Relaxed structures from a DFT study of the reaction O-H* + SiMe3(NC4H8) → O-SiMe3* + pyrrolidine (first ligand exchange) on α-cristobalite SiO2(101) with 4.9 single silanols per nm²

They can include metastable forms and reference structures, such as a clean host or a free molecule. Learned potentials proposed many of the starting structures, and made any amorphous part.

A slab (C7H33NO64Si33), relaxed in r2SCAN+rVV10 with the first 40 atoms held:
138
Lattice="12.8567 0 0 -2.0524 12.6918 0 0 0 27.5" pbc="T T F"
H 7.08 2.814 6
H 3.353 5.987 6
H -0.375 9.16 6
H 8.755 12.333 6
H 1.73 0.184 6.474
H 10.859 3.357 6.474
H 7.132 6.53 6.474
H 3.405 9.703 6.474
O 5.86 1.102 7.332
O 2.133 4.275 7.332
O 11.262 7.448 7.332
O 7.535 10.621 7.332
Si 6.589 2.542 7.355
Si 2.862 5.715 7.355
Si -0.866 8.888 7.355
Si 8.264 12.061 7.355
Si 2.254 0.295 7.843
O 9.267 0.518 7.773
Si 11.383 3.467 7.843
O 5.539 3.691 7.773
Si 7.656 6.64 7.843
O 1.812 6.864 7.773
Si 3.929 9.813 7.843
O 10.941 10.037 7.773
O 0 2.816 7.898
O 9.129 5.989 7.898
O 5.402 9.162 7.898
O 1.675 12.335 7.898
Si 5.232 0.017 8.345
O 2.383 1.84 8.29
Si 1.505 3.19 8.345
O 11.512 5.013 8.29
Si 10.634 6.363 8.345
O 7.785 8.186 8.29
Si 6.907 9.536 8.345
O 4.058 11.358 8.29
O 7.806 2.577 8.414
O 4.078 5.75 8.414
O 0.351 8.923 8.414
O 9.481 12.096 8.414
Si 10.774 11.238 8.848
Si 9.106 1.72 8.853
O 10.408 2.676 8.863
Si 5.377 4.891 8.856
O 6.681 5.845 8.864
Si 1.651 8.069 8.857
O 2.956 9.018 8.863
O -0.774 12.187 8.866
O 5.283 0.628 9.833
O 1.534 3.824 9.828
O 10.666 6.999 9.825
O 6.923 10.17 9.827
O 10.514 10.664 10.334
O 8.926 1.157 10.356
O 5.177 4.327 10.359
O 1.455 7.535 10.372
O 0.099 2.121 11.219
O 9.196 5.318 11.21
O 5.487 8.49 11.246
O 1.764 11.653 11.249
Si 4.617 0.367 11.276
Si 0.873 3.544 11.267
Si 9.985 6.732 11.256
Si 6.263 9.916 11.273
O 3.597 1.589 11.565
O -0.156 4.741 11.615
O 8.962 7.929 11.598
O 5.244 11.115 11.626
Si 9.393 1.363 11.894
Si 5.639 4.514 11.902
Si 1.906 7.73 11.917
Si 11.038 10.833 11.853
O -0.35 10.192 11.982
O 10.867 0.756 12.143
O 7.122 3.924 12.134
O 3.383 7.129 12.157
O 9.506 2.928 12.285
O 5.734 6.076 12.306
O -1.688 12.391 12.27
O 5.759 0.383 12.419
Si 12.421 1.098 12.366
O 2.028 3.548 12.4
Si 8.667 4.302 12.365
O 11.139 6.73 12.392
Si 4.936 7.476 12.39
O 1.987 9.274 12.386
O 7.432 9.923 12.392
Si 1.148 10.668 12.387
Si 3.353 2.676 12.738
Si -0.391 5.875 12.746
Si 8.743 9.051 12.748
O 8.34 0.585 12.832
O 4.603 3.7 12.844
O 0.867 6.886 12.834
O 10.02 10.039 12.834
Si 5.048 12.238 12.787
O -0.183 1.799 13.821
O 8.886 5.029 13.814
O 5.148 8.181 13.847
O 1.217 11.465 13.782
H 3.271 0.936 14.119
H 0.732 1.77 14.134
O 3.029 1.877 14.122
H 9.783 4.97 14.169
O -0.713 5.164 14.178
H 8.67 7.384 14.235
H 6.059 8.223 14.167
O 8.424 8.315 14.168
H 4.752 10.586 14.247
O 4.918 11.535 14.238
H -0.399 4.259 14.292
H 0.011 8.883 14.508
H 0.939 10.993 14.678
H -1.683 11.979 14.917
H 2.774 8.824 14.962
H 1.173 7.013 15.475
C 0.117 8.921 15.599
H 10.335 10.637 15.688
C 10.888 11.559 15.883
H -0.872 8.731 16.023
C 2.454 8.727 16.003
N 0.639 10.264 16.004
C 1.162 7.919 16.08
H 2.655 10.905 16.212
H 2.787 0.702 16.437
H 10.199 12.263 16.356
C 2.017 10.082 16.542
H 3.278 8.294 16.568
Si -0.47 11.271 16.944
H 0.96 7.637 17.118
C 2.475 0.166 17.335
H 2.018 10.069 17.64
H 1.82 0.833 17.901
H 1.312 12.682 17.945
H -1.421 9.437 18.339
C -0.937 10.396 18.53
H -1.639 11.005 19.105
H -0.068 10.213 19.166

A slab (C7H33NO64Si33), relaxed in r2SCAN+rVV10 with the first 40 atoms held:
138
Lattice="12.8567 0 0 -2.0524 12.6918 0 0 0 27.5" pbc="T T F"
H 7.08 2.814 6
H 3.353 5.987 6
H -0.375 9.16 6
H 8.755 12.333 6
H 1.73 0.184 6.474
H 10.859 3.357 6.474
H 7.132 6.53 6.474
H 3.405 9.703 6.474
O 5.86 1.102 7.332
O 2.133 4.275 7.332
O 11.262 7.448 7.332
O 7.535 10.621 7.332
Si 6.589 2.542 7.355
Si 2.862 5.715 7.355
Si -0.866 8.888 7.355
Si 8.264 12.061 7.355
Si 2.254 0.295 7.843
O 9.267 0.518 7.773
Si 11.383 3.467 7.843
O 5.539 3.691 7.773
Si 7.656 6.64 7.843
O 1.812 6.864 7.773
Si 3.929 9.813 7.843
O 10.941 10.037 7.773
O 0 2.816 7.898
O 9.129 5.989 7.898
O 5.402 9.162 7.898
O 1.675 12.335 7.898
Si 5.232 0.017 8.345
O 2.383 1.84 8.29
Si 1.505 3.19 8.345
O 11.512 5.013 8.29
Si 10.634 6.363 8.345
O 7.785 8.186 8.29
Si 6.907 9.536 8.345
O 4.058 11.358 8.29
O 7.806 2.577 8.414
O 4.078 5.75 8.414
O 0.351 8.923 8.414
O 9.481 12.096 8.414
Si 1.646 8.065 8.849
Si 9.106 1.719 8.852
O 10.407 2.675 8.863
Si 5.377 4.894 8.859
O 6.682 5.845 8.864
O 2.953 9.015 8.865
Si 10.782 11.239 8.851
O -0.775 12.197 8.863
O 5.26 0.651 9.827
O 1.532 3.832 9.823
O 10.634 6.997 9.829
O 6.95 10.153 9.831
O 8.922 1.142 10.349
O 1.4 7.497 10.34
O 5.175 4.357 10.371
O 10.613 10.669 10.354
O 0.043 2.18 11.22
O 1.751 11.658 11.223
Si 4.594 0.382 11.266
Si 0.849 3.586 11.257
O 9.189 5.355 11.286
Si 9.978 6.772 11.282
O 5.466 8.51 11.263
Si 6.269 9.919 11.27
O 5.252 11.141 11.548
O 3.573 1.589 11.604
O -0.16 4.797 11.594
O 8.971 7.988 11.624
Si 9.376 1.356 11.888
Si 5.633 4.544 11.917
Si 1.913 7.676 11.864
Si 11.078 10.899 11.889
O 3.382 7.036 12.012
O 7.105 3.929 12.143
O 10.853 0.758 12.158
O -0.314 10.282 12.169
O 9.476 2.921 12.269
O 2.056 9.237 12.267
O -1.66 12.469 12.25
O 5.739 0.37 12.406
Si 12.401 1.144 12.367
O 2.003 3.572 12.39
Si 8.65 4.303 12.401
O 5.734 6.096 12.36
O 11.155 6.787 12.39
Si 4.893 7.476 12.38
O 7.414 9.931 12.413
Si 1.244 10.629 12.375
Si 3.328 2.714 12.744
Si -0.394 5.911 12.749
O 8.327 0.559 12.827
O 4.587 3.721 12.843
O 0.884 6.9 12.841
Si 8.769 9.115 12.776
O 10.007 10.152 12.835
Si 5.029 12.208 12.752
O -0.215 1.836 13.829
O 1.513 11.319 13.833
O 8.823 4.945 13.885
O 5.044 8.138 13.854
H 4.897 9.089 13.952
H 0.704 1.823 14.135
H 2.438 11.294 14.122
O 4.794 11.395 14.119
O 2.976 1.979 14.159
H 9.728 5.098 14.186
O -0.735 5.176 14.161
O 8.667 8.45 14.249
H 3.307 1.081 14.275
H -0.432 4.267 14.267
H 8.106 7.674 14.344
H 8.079 11.878 14.475
H 5.341 11.625 15.018
H 8.67 0.973 15.269
H 11.208 0.122 15.52
H 5.659 0.904 15.521
C 8.248 12.21 15.503
H 6.53 9.873 15.847
C 9.081 0.277 16.001
H 8.88 10.183 16.083
H 3.256 10.532 16.35
N 6.04 11.892 16.289
C 8.282 11.015 16.452
C 5.912 1.099 16.567
H 6.556 1.981 16.588
C 6.805 10.636 16.581
H 9.331 0.839 16.911
H 4.988 1.357 17.09
Si 4.677 12.306 17.342
C 3.544 10.828 17.361
H 8.678 11.326 17.423
H 6.566 10.243 17.574
H 4.012 9.962 17.836
H 2.629 11.05 17.915
C 7.33 0.002 19.067
H 7.993 0.869 19.082
H 5.818 11.851 19.505
H 6.486 0.225 19.725

A slab (C7H33NO64Si33), relaxed in r2SCAN+rVV10 with the first 40 atoms held:
138
Lattice="12.8567 0 0 -2.0524 12.6918 0 0 0 27.5" pbc="T T F"
H 7.08 2.814 6
H 3.353 5.987 6
H -0.375 9.16 6
H 8.755 12.333 6
H 1.73 0.184 6.474
H 10.859 3.357 6.474
H 7.132 6.53 6.474
H 3.405 9.703 6.474
O 5.86 1.102 7.332
O 2.133 4.275 7.332
O 11.262 7.448 7.332
O 7.535 10.621 7.332
Si 6.589 2.542 7.355
Si 2.862 5.715 7.355
Si -0.866 8.888 7.355
Si 8.264 12.061 7.355
Si 2.254 0.295 7.843
O 9.267 0.518 7.773
Si 11.383 3.467 7.843
O 5.539 3.691 7.773
Si 7.656 6.64 7.843
O 1.812 6.864 7.773
Si 3.929 9.813 7.843
O 10.941 10.037 7.773
O 0 2.816 7.898
O 9.129 5.989 7.898
O 5.402 9.162 7.898
O 1.675 12.335 7.898
Si 5.232 0.017 8.345
O 2.383 1.84 8.29
Si 1.505 3.19 8.345
O 11.512 5.013 8.29
Si 10.634 6.363 8.345
O 7.785 8.186 8.29
Si 6.907 9.536 8.345
O 4.058 11.358 8.29
O 7.806 2.577 8.414
O 4.078 5.75 8.414
O 0.351 8.923 8.414
O 9.481 12.096 8.414
Si 9.107 1.722 8.849
O 10.408 2.678 8.863
Si 5.378 4.89 8.853
O 6.679 5.848 8.863
Si 1.65 8.064 8.853
O 2.953 9.019 8.864
Si 10.782 11.238 8.855
O -0.775 12.197 8.863
O 5.248 0.67 9.815
O 1.525 3.834 9.823
O 10.656 7.012 9.82
O 6.895 10.164 9.834
O 8.932 1.153 10.349
O 5.193 4.3 10.346
O 1.443 7.485 10.347
O 10.61 10.672 10.361
O 0.041 2.199 11.245
O 9.145 5.395 11.232
O 1.727 11.707 11.232
Si 4.567 0.432 11.252
Si 0.842 3.608 11.261
Si 9.962 6.794 11.253
O 5.437 8.567 11.333
Si 6.23 9.978 11.294
O 3.542 1.642 11.569
O -0.169 4.825 11.582
O 8.966 8.022 11.572
O 5.242 11.213 11.612
Si 9.383 1.406 11.882
Si 5.646 4.535 11.884
Si 1.914 7.703 11.882
Si 11.066 10.9 11.901
O 3.374 7.071 12.128
O 10.843 0.788 12.184
O 9.516 2.979 12.227
O 7.118 3.934 12.165
O 5.758 6.105 12.221
O 2.042 9.272 12.235
O -0.32 10.308 12.191
O -1.691 12.471 12.264
O 5.715 0.466 12.382
Si 12.395 1.159 12.389
O 1.993 3.618 12.399
Si 8.661 4.34 12.37
O 11.112 6.793 12.392
Si 4.911 7.47 12.411
O 7.419 10.001 12.397
Si 1.24 10.663 12.381
Si 3.321 2.751 12.73
Si -0.415 5.938 12.736
Si 8.734 9.126 12.736
O 8.307 0.669 12.831
O 4.589 3.75 12.83
O 0.846 6.942 12.835
O 10.004 10.123 12.845
Si 5.003 12.325 12.778
O 8.907 5.015 13.837
O 1.531 11.338 13.838
O -0.208 1.839 13.853
O 5.061 8.034 13.921
O 2.979 2.004 14.14
H 9.827 5.005 14.141
O -0.769 5.197 14.145
O 8.414 8.379 14.149
H 2.455 11.294 14.13
H 0.713 1.822 14.153
H 8.685 7.458 14.236
H 5.947 8.278 14.211
O 4.737 11.635 14.197
H 3.349 1.122 14.27
H -0.389 4.324 14.293
H 7.998 11.75 14.456
H 5.304 11.896 15.029
H 8.983 1.122 15.194
H 5.981 1.5 15.352
H 9.281 12.527 15.393
C 8.28 12.1 15.453
C 9.296 0.403 15.951
H 8.558 10.026 16.134
H 6.168 10.129 16.114
H 7.052 2.533 16.296
N 6.098 12.233 16.337
C 6.279 1.765 16.37
C 8.151 10.976 16.478
H 3.132 11.329 16.509
C 6.641 10.899 16.733
H 9.692 0.957 16.814
H 5.414 2.22 16.858
Si 6.87 0.268 17.31
H 8.671 11.259 17.398
C 3.476 11.678 17.485
H 6.419 10.661 17.778
H 3.817 10.805 18.045
H 2.616 12.092 18.015
H 8.303 1.517 18.92
C 7.523 0.755 18.993
H 5.889 12.59 19.527
H 6.723 1.166 19.613

A slab (C7H33NO64Si33), relaxed in r2SCAN+rVV10 with the first 40 atoms held:
138
Lattice="12.8567 0 0 -2.0524 12.6918 0 0 0 27.5" pbc="T T F"
H 7.08 2.814 6
H 3.353 5.987 6
H -0.375 9.16 6
H 8.755 12.333 6
H 1.73 0.184 6.474
H 10.859 3.357 6.474
H 7.132 6.53 6.474
H 3.405 9.703 6.474
O 5.86 1.102 7.332
O 2.133 4.275 7.332
O 11.262 7.448 7.332
O 7.535 10.621 7.332
Si 6.589 2.542 7.355
Si 2.862 5.715 7.355
Si -0.866 8.888 7.355
Si 8.264 12.061 7.355
Si 2.254 0.294 7.843
O 9.266 0.518 7.774
Si 11.383 3.467 7.843
O 5.539 3.691 7.774
Si 7.656 6.64 7.843
O 1.812 6.864 7.774
Si 3.929 9.813 7.843
O 10.942 10.037 7.774
O 0 2.816 7.898
O 9.129 5.989 7.898
O 5.402 9.162 7.898
O 1.675 12.335 7.898
Si 5.232 0.017 8.345
O 2.383 1.84 8.29
Si 1.505 3.19 8.345
O 11.512 5.013 8.29
Si 10.634 6.363 8.345
O 7.785 8.186 8.29
Si 6.907 9.536 8.345
O 4.058 11.358 8.29
O 7.806 2.577 8.414
O 4.078 5.75 8.414
O 0.351 8.923 8.414
O 9.48 12.096 8.414
Si 10.774 11.238 8.848
Si 9.106 1.72 8.853
O 10.408 2.676 8.863
Si 5.377 4.892 8.858
O 6.681 5.845 8.864
Si 1.65 8.069 8.86
O 2.958 9.016 8.863
O -0.775 12.187 8.866
O 5.285 0.629 9.833
O 1.535 3.82 9.829
O 10.665 7.001 9.824
O 6.933 10.164 9.828
O 10.513 10.666 10.335
O 8.925 1.158 10.356
O 5.177 4.336 10.364
O 1.444 7.55 10.379
O 0.092 2.12 11.221
O 9.191 5.318 11.205
O 5.489 8.483 11.246
O 1.764 11.635 11.222
Si 4.612 0.353 11.271
Si 0.872 3.541 11.268
Si 9.985 6.73 11.254
Si 6.265 9.908 11.269
O 3.592 1.572 11.568
O -0.154 4.738 11.615
O 8.962 7.929 11.595
O 5.246 11.112 11.602
Si 9.386 1.365 11.895
Si 5.631 4.517 11.91
Si 1.893 7.732 11.928
Si 11.03 10.837 11.856
O -0.358 10.199 11.993
O 10.859 0.759 12.149
O 7.117 3.935 12.144
O 3.373 7.134 12.147
O 9.496 2.93 12.289
O 5.717 6.077 12.33
O -1.697 12.393 12.276
O 5.752 0.36 12.419
Si 12.414 1.101 12.371
O 2.026 3.534 12.402
Si 8.664 4.308 12.366
O 11.137 6.723 12.389
Si 4.922 7.48 12.393
O 1.971 9.273 12.416
O 7.425 9.916 12.397
Si 1.146 10.674 12.382
Si 3.351 2.661 12.741
Si 8.739 9.045 12.748
O 8.331 0.583 12.828
O 4.6 3.688 12.843
Si -0.395 5.867 12.752
O 0.865 6.873 12.841
O 10.009 10.043 12.835
Si 5.05 12.226 12.771
O 1.226 11.519 13.747
O -0.193 1.8 13.826
O 8.892 5.041 13.811
O 5.117 8.204 13.846
H 3.247 0.91 14.096
H 0.721 1.766 14.143
O 3.036 1.86 14.126
H 9.794 4.991 14.157
O -0.733 5.137 14.171
H 8.645 7.36 14.209
H 6.023 8.231 14.182
O 8.425 8.3 14.164
H -0.68 8.8 14.218
H 4.771 10.544 14.193
O 4.938 11.493 14.211
H -0.43 4.226 14.269
H 1.069 11.105 14.704
H -1.593 11.788 14.96
H 11.011 8.126 15.346
C -0.834 8.531 15.264
H 2.492 9.455 15.301
H -0.135 7.73 15.515
H 3.149 12.29 15.832
H 9.994 10.995 15.885
C -1.838 11.369 15.94
N 0.968 10.657 16.154
C 2.135 9.734 16.298
H 2.863 0.072 16.36
Si -0.659 9.999 16.39
H -1.819 12.183 16.668
H 1.858 8.81 16.814
H 4.207 10.288 16.75
C 2.81 11.982 16.823
C 1.292 11.922 16.863
C 3.193 10.525 17.075
H 3.224 12.67 17.56
H 0.935 11.903 17.903
H 3.12 10.299 18.143
C -0.889 9.477 18.169
H 10.968 9.058 18.313
H -0.17 8.708 18.462
H -0.786 10.315 18.861

A slab (H16O64Si32), relaxed in r2SCAN+rVV10 with the first 40 atoms held:
112
Lattice="12.8567 0 0 -2.0524 12.6918 0 0 0 27.5" pbc="T T F"
H 7.08 2.814 6
H 3.353 5.987 6
H -0.375 9.16 6
H 8.755 12.333 6
H 1.73 0.184 6.474
H 10.859 3.357 6.474
H 7.132 6.53 6.474
H 3.405 9.703 6.474
O 5.86 1.102 7.332
O 2.133 4.275 7.332
O 11.262 7.448 7.332
O 7.535 10.621 7.332
Si 6.589 2.542 7.355
Si 2.862 5.715 7.355
Si -0.866 8.888 7.355
Si 8.264 12.061 7.355
Si 2.254 0.294 7.843
O 9.266 0.518 7.774
Si 11.383 3.467 7.843
O 5.539 3.691 7.774
Si 7.656 6.64 7.843
O 1.812 6.864 7.774
Si 3.929 9.813 7.843
O 10.942 10.037 7.774
O 0 2.816 7.898
O 9.129 5.989 7.898
O 5.402 9.162 7.898
O 1.675 12.335 7.898
Si 5.232 0.017 8.345
O 2.383 1.84 8.29
Si 1.505 3.19 8.345
O 11.512 5.013 8.29
Si 10.634 6.363 8.345
O 7.785 8.186 8.29
Si 6.907 9.536 8.345
O 4.058 11.358 8.29
O 7.806 2.577 8.414
O 4.078 5.75 8.414
O 0.351 8.923 8.414
O 9.48 12.096 8.414
Si 10.775 11.237 8.85
Si 9.108 1.72 8.853
O 10.408 2.677 8.863
Si 5.378 4.893 8.855
O 6.68 5.847 8.863
Si 1.649 8.066 8.855
O 2.953 9.02 8.865
O -0.774 12.187 8.866
O 5.256 0.622 9.842
O 1.533 3.829 9.825
O 10.668 7.01 9.82
O 6.926 10.179 9.822
O 10.529 10.663 10.338
O 8.932 1.154 10.354
O 5.19 4.33 10.359
O 1.451 7.509 10.361
O 0.12 2.124 11.233
O 9.207 5.331 11.208
O 5.467 8.517 11.232
Si 4.614 0.394 11.302
Si 0.872 3.559 11.266
Si 9.991 6.748 11.254
Si 6.259 9.932 11.266
O 1.738 11.688 11.307
O 3.612 1.622 11.62
O -0.167 4.747 11.607
O 8.966 7.946 11.59
O 5.248 11.14 11.613
Si 9.41 1.368 11.889
Si 5.669 4.543 11.893
Si 1.917 7.689 11.902
Si 11.036 10.834 11.863
O -0.352 10.184 12.01
O 10.883 0.758 12.134
O 7.142 3.935 12.132
O 3.398 7.097 12.128
O 9.526 2.935 12.265
O 5.778 6.109 12.275
O 2.007 9.244 12.342
O -1.672 12.39 12.273
O 5.77 0.4 12.429
Si 12.437 1.098 12.376
O 2.033 3.595 12.393
Si 8.69 4.31 12.363
O 11.149 6.754 12.384
Si 4.942 7.486 12.373
O 7.425 9.933 12.386
Si 1.16 10.619 12.371
Si -0.397 5.878 12.745
Si 8.733 9.058 12.747
O 8.354 0.598 12.83
Si 3.363 2.748 12.757
O 4.622 3.758 12.846
O 0.88 6.868 12.836
O 10.01 10.049 12.838
Si 5.062 12.252 12.786
O -0.18 1.789 13.834
O 8.916 5.025 13.813
O 5.135 8.187 13.833
O 1.283 11.355 13.821
H 0.729 1.752 14.166
O 3.012 2.036 14.179
H 9.815 4.968 14.167
O -0.755 5.163 14.165
H 6.036 8.19 14.183
O 8.39 8.317 14.155
H 4.834 10.585 14.25
O 4.921 11.544 14.23
H -0.393 4.284 14.323
H 8.69 7.406 14.258
H 3.47 1.213 14.382
H 1.216 10.814 14.61

A slab (C3H24O64Si33), relaxed in r2SCAN+rVV10 with the first 40 atoms held:
124
Lattice="12.8567 0 0 -2.0524 12.6918 0 0 0 27.5" pbc="T T F"
H 7.08 2.814 6
H 3.353 5.987 6
H -0.375 9.16 6
H 8.755 12.333 6
H 1.73 0.184 6.474
H 10.859 3.357 6.474
H 7.132 6.53 6.474
H 3.405 9.703 6.474
O 5.86 1.102 7.332
O 2.133 4.275 7.332
O 11.262 7.448 7.332
O 7.535 10.621 7.332
Si 6.589 2.542 7.355
Si 2.862 5.715 7.355
Si -0.866 8.888 7.355
Si 8.264 12.061 7.355
Si 2.254 0.295 7.843
O 9.267 0.518 7.773
Si 11.383 3.467 7.843
O 5.539 3.691 7.773
Si 7.656 6.64 7.843
O 1.812 6.864 7.773
Si 3.929 9.813 7.843
O 10.941 10.037 7.773
O 0 2.816 7.898
O 9.129 5.989 7.898
O 5.402 9.162 7.898
O 1.675 12.335 7.898
Si 5.232 0.017 8.345
O 2.383 1.84 8.29
Si 1.505 3.19 8.345
O 11.512 5.013 8.29
Si 10.634 6.363 8.345
O 7.785 8.186 8.29
Si 6.907 9.536 8.345
O 4.058 11.358 8.29
O 7.806 2.577 8.414
O 4.078 5.75 8.414
O 0.351 8.923 8.414
O 9.481 12.096 8.414
Si 10.775 11.238 8.847
Si 9.108 1.72 8.852
O 10.408 2.678 8.862
Si 5.379 4.893 8.854
O 6.681 5.848 8.863
Si 1.649 8.066 8.853
O 2.953 9.02 8.865
O -0.773 12.187 8.866
O 5.251 0.617 9.845
O 1.532 3.831 9.823
O 10.67 7.011 9.819
O 6.924 10.176 9.825
O 10.522 10.663 10.334
O 8.943 1.15 10.353
O 5.195 4.328 10.358
O 1.449 7.498 10.354
O 0.143 2.114 11.239
O 9.217 5.332 11.21
O 5.478 8.516 11.249
Si 4.622 0.385 11.312
Si 0.88 3.555 11.268
Si 9.999 6.748 11.256
Si 6.268 9.932 11.275
O 1.765 11.672 11.334
O 3.616 1.609 11.635
O -0.17 4.732 11.616
O 8.974 7.943 11.598
O 5.26 11.14 11.628
Si 9.431 1.368 11.884
Si 5.683 4.539 11.89
Si 1.928 7.676 11.89
Si 11.052 10.825 11.851
O -0.339 10.168 11.97
O 10.902 0.754 12.132
O 7.156 3.928 12.125
O 3.408 7.074 12.102
O 9.547 2.935 12.257
O 5.793 6.103 12.276
O 2.023 9.228 12.329
O -1.65 12.378 12.271
O 5.787 0.406 12.431
Si 12.458 1.085 12.378
O 2.048 3.603 12.386
Si 8.703 4.305 12.361
O 11.161 6.754 12.383
Si 4.944 7.473 12.374
O 7.439 9.933 12.389
Si 1.163 10.599 12.387
Si -0.39 5.873 12.746
O 8.376 0.605 12.832
Si 3.373 2.752 12.756
O 4.639 3.751 12.844
O 0.896 6.851 12.828
Si 8.748 9.059 12.752
O 10.027 10.048 12.835
Si 5.083 12.264 12.79
O -0.156 1.765 13.841
O 8.925 5.012 13.815
O 5.096 8.162 13.843
O 1.227 11.244 13.861
H 0.761 1.759 14.153
O 3.009 2.06 14.187
H 9.825 4.96 14.166
O -0.749 5.175 14.174
H 5.991 8.204 14.205
O 8.418 8.333 14.169
O 4.966 11.578 14.248
H 8.722 7.425 14.28
H 4.711 10.651 14.288
H 3.482 1.255 14.418
H -0.369 4.308 14.351
H 0.115 8.443 14.735
H -1.239 9.57 14.872
C -0.288 9.273 15.319
Si 0.92 10.685 15.408
H 2.979 9.329 15.552
H -0.706 12.495 15.841
C 2.533 10.133 16.145
H 3.249 10.957 16.196
H -0.496 8.894 16.323
C 0.19 12.12 16.342
H 2.943 0.259 16.456
H 2.39 9.75 17.158
H -0.104 11.81 17.347

A slab (C3H24O64Si33), relaxed in r2SCAN+rVV10 with the first 40 atoms held:
124
Lattice="12.8567 0 0 -2.0524 12.6918 0 0 0 27.5" pbc="T T F"
H 7.08 2.814 6
H 3.353 5.987 6
H -0.375 9.16 6
H 8.755 12.333 6
H 1.73 0.184 6.474
H 10.859 3.357 6.474
H 7.132 6.53 6.474
H 3.405 9.703 6.474
O 5.86 1.102 7.332
O 2.133 4.275 7.332
O 11.262 7.448 7.332
O 7.535 10.621 7.332
Si 6.589 2.542 7.355
Si 2.862 5.715 7.355
Si -0.866 8.888 7.355
Si 8.264 12.061 7.355
Si 2.254 0.295 7.843
O 9.267 0.518 7.773
Si 11.383 3.467 7.843
O 5.539 3.691 7.773
Si 7.656 6.64 7.843
O 1.812 6.864 7.773
Si 3.929 9.813 7.843
O 10.941 10.037 7.773
O 0 2.816 7.898
O 9.129 5.989 7.898
O 5.402 9.162 7.898
O 1.675 12.335 7.898
Si 5.232 0.017 8.345
O 2.383 1.84 8.29
Si 1.505 3.19 8.345
O 11.512 5.013 8.29
Si 10.634 6.363 8.345
O 7.785 8.186 8.29
Si 6.907 9.536 8.345
O 4.058 11.358 8.29
O 7.806 2.577 8.414
O 4.078 5.75 8.414
O 0.351 8.923 8.414
O 9.481 12.096 8.414
Si 10.775 11.237 8.848
Si 9.108 1.72 8.853
O 10.408 2.678 8.863
Si 5.379 4.894 8.853
O 6.681 5.848 8.863
Si 1.65 8.065 8.853
O 2.953 9.02 8.864
O -0.774 12.188 8.866
O 5.255 0.631 9.839
O 1.526 3.823 9.829
O 10.668 7.011 9.819
O 6.925 10.179 9.823
O 10.526 10.656 10.332
O 8.938 1.15 10.354
O 5.195 4.331 10.357
O 1.457 7.492 10.352
O 9.217 5.328 11.211
O 5.466 8.52 11.236
Si 4.606 0.397 11.298
O 0.108 2.132 11.254
Si 0.868 3.562 11.273
Si 9.992 6.749 11.253
Si 6.26 9.933 11.267
O 1.738 11.69 11.285
O 3.609 1.626 11.627
O -0.161 4.759 11.618
O 8.959 7.941 11.59
O 5.25 11.14 11.617
Si 9.412 1.363 11.89
Si 5.678 4.547 11.889
Si 1.927 7.697 11.889
Si 11.044 10.826 11.854
O -0.345 10.175 11.993
O 10.882 0.748 12.149
O 7.149 3.935 12.131
O 3.402 7.09 12.129
O 9.532 2.93 12.266
O 5.788 6.112 12.273
O 2.032 9.257 12.288
O -1.666 12.383 12.258
O 5.764 0.403 12.427
Si 12.438 1.086 12.384
O 2.031 3.594 12.399
Si 8.698 4.306 12.363
O 11.149 6.765 12.385
Si 4.943 7.484 12.374
O 7.426 9.933 12.388
Si 1.166 10.622 12.362
Si -0.391 5.9 12.746
Si 8.735 9.058 12.744
O 8.348 0.6 12.831
Si 3.368 2.759 12.758
O 4.631 3.764 12.842
O 0.882 6.894 12.832
O 10.016 10.043 12.831
Si 5.055 12.256 12.782
O 8.923 5.016 13.816
O 5.137 8.184 13.836
O 1.268 11.291 13.817
O -0.169 1.747 13.854
H 0.747 1.731 14.164
O 3.024 2.072 14.195
H 9.824 4.965 14.165
O -0.747 5.204 14.176
H 6.039 8.182 14.184
O 8.4 8.322 14.158
H 4.848 10.588 14.245
O 4.897 11.55 14.23
H 8.704 7.413 14.263
H -0.339 4.354 14.373
H 3.601 1.363 14.498
H 1.262 8.433 15.136
H -1.291 10.106 15.168
H 2.841 9.16 15.43
Si 1.048 10.883 15.416
H -1.234 11.84 15.479
C 1.786 9.201 15.712
C -0.783 10.881 15.748
H 2.934 12.356 16.017
H 3.437 0.452 16.412
C 1.925 12.193 16.405
H 1.712 8.925 16.767
H -0.999 10.698 16.803
H 2.022 11.886 17.45
